Relaxed crystal structures

SrTi(PO4)2 (C2/m), relaxed in r2SCAN:
{"group": "C2/m", "cell": {"a": 8.116, "b": 5.209, "c": 7.361, "beta": 93.5}, "sites": [["Sr", "2a", 0, 0, 0], ["Ti", "2c", 0, 0, 0.5], ["P", "4i", 0.3653, 0, 0.7184], ["O", "4i", 0.2279, 0, 0.5656], ["O", "4i", 0.3053, 0, 0.908], ["O", "8j", 0.027, 0.2581, 0.308]]}
